Relaxed structures: In0.6875Ga0.3125As/In0.375Ga0.625As on In0.625Al0.375As(001)

Each layer is strained to the substrate's lattice, and an alloy is one quasirandom cell.

Bulk In0.375Ga0.625As, strained in its (001) plane (In0.375Ga0.625As), relaxed in r2SCAN+rVV10:
{"group": "Pm", "cell": {"a": 8.383, "b": 8.383, "c": 11.408, "beta": 90.0}, "sites": [["As", "1a", 0.2493, 0, 0.4375], ["As", "1a", 0.2627, 0, 0.933], ["As", "1a", 0.738, 0, 0.9282], ["As", "1a", 0.7495, 0, 0.4218], ["As", "1b", 0.2502, 0.5, 0.9421], ["As", "1b", 0.2623, 0.5, 0.4479], ["As", "1b", 0.7367, 0.5, 0.4324], ["As", "1b", 0.7502, 0.5, 0.9376], ["As", "2c", 0.5022, 0.2623, 0.6947], ["As", "2c", 0.5106, 0.25, 0.1756], ["As", "2c", 0.9887, 0.2628, 0.1854], ["As", "2c", 0.9991, 0.2499, 0.7046], ["Ga", "1a", 0.5045, 0, 0.0567], ["Ga", "1b", 0.5041, 0.5, 0.5673], ["Ga", "1b", 0.5042, 0.5, 0.058], ["Ga", "1b", 0.9958, 0.5, 0.0593], ["Ga", "2c", 0.2547, 0.254, 0.8176], ["Ga", "2c", 0.7451, 0.2543, 0.3069], ["Ga", "2c", 0.7466, 0.2541, 0.8168], ["In", "1a", 0.5049, 0, 0.5663], ["In", "1a", 0.9943, 0, 0.5668], ["In", "1a", 0.9965, 0, 0.0584], ["In", "1b", 0.9948, 0.5, 0.5673], ["In", "2c", 0.254, 0.2546, 0.3081]]}

A superlattice of the two layers (48 As, 21 Ga and 27 In atoms), relaxed in r2SCAN:
96
Lattice="8.3835 0 0 0 8.3835 0 0 0 35.0447" pbc="T T T"
In 0.006 4.244 0.677
In 4.188 4.238 0.73
In 0.006 8.335 0.741
Ga 4.189 8.341 0.705
As 2.083 4.213 2.248
As 6.303 4.2 2.229
As 2.216 8.354 2.192
As 6.17 8.365 2.175
In 2.137 2.091 3.761
In 6.249 2.09 3.759
In 2.14 6.288 3.806
In 6.251 6.287 3.76
As 0 2.083 5.275
As 8.366 6.299 5.266
As 4.194 2.203 5.394
As 4.22 6.188 5.386
Ga 4.215 4.211 6.843
In 8.361 4.203 6.825
In 4.214 8.377 6.819
In 8.356 8.372 6.823
As 6.184 4.189 8.347
As 2.2 4.287 8.26
As 2.095 8.289 8.318
As 6.284 0.004 8.404
In 2.127 2.102 9.721
Ga 6.247 2.094 9.728
Ga 2.134 6.287 9.711
Ga 6.256 6.289 9.721
As 0.004 6.263 11.013
As 8.28 2.118 11.089
As 4.195 6.377 11.127
As 4.286 1.997 11.202
In 4.213 4.203 12.608
In 8.359 4.208 12.633
Ga 4.218 8.365 12.618
In 8.367 8.366 12.589
As 2.191 0.015 14.04
As 2.109 4.172 14.131
As 6.2 8.375 14.087
As 6.271 4.192 14.182
In 2.135 6.303 15.619
In 2.135 2.076 15.685
In 6.249 2.074 15.7
In 6.25 6.303 15.677
As 0.016 6.228 17.14
As 0.004 2.16 17.219
As 4.187 2.075 17.33
As 4.176 6.3 17.251
Ga 0.005 4.234 18.563
Ga 4.185 4.227 18.603
In 0.004 8.348 18.666
Ga 4.184 8.338 18.65
As 2.09 4.281 19.942
As 6.292 4.284 19.931
As 2.208 8.285 20.094
As 6.173 8.282 20.08
Ga 6.251 6.237 21.445
In 2.133 2.137 21.463
In 6.249 2.136 21.451
Ga 2.13 6.237 21.451
As 8.381 6.278 22.753
As 8.38 2.088 22.928
As 4.192 6.169 22.873
As 4.194 2.199 23.046
Ga 4.193 4.223 24.401
In 8.382 4.229 24.392
In 4.192 8.337 24.404
In 8.382 8.331 24.4
As 2.2 4.208 25.842
As 6.183 4.208 25.844
As 2.094 8.375 25.969
As 6.289 8.375 25.97
Ga 2.13 2.143 27.245
Ga 6.254 2.143 27.245
Ga 2.131 6.249 27.236
Ga 6.253 6.249 27.236
As 0 6.166 28.502
As 0 2.226 28.554
As 4.192 6.28 28.608
As 4.192 2.107 28.659
In 0 8.36 29.928
Ga 0 4.232 30.004
Ga 4.193 4.229 29.995
Ga 4.193 8.351 29.97
As 2.112 4.284 31.356
As 6.272 4.283 31.36
As 2.185 8.297 31.37
As 6.199 8.298 31.374
In 2.137 2.093 32.818
In 6.248 2.093 32.826
Ga 2.134 6.3 32.797
Ga 6.251 6.3 32.8
As 0.002 6.31 34.103
As 4.191 6.366 34.223
As 0.005 2.081 34.292
As 4.188 2.009 34.411
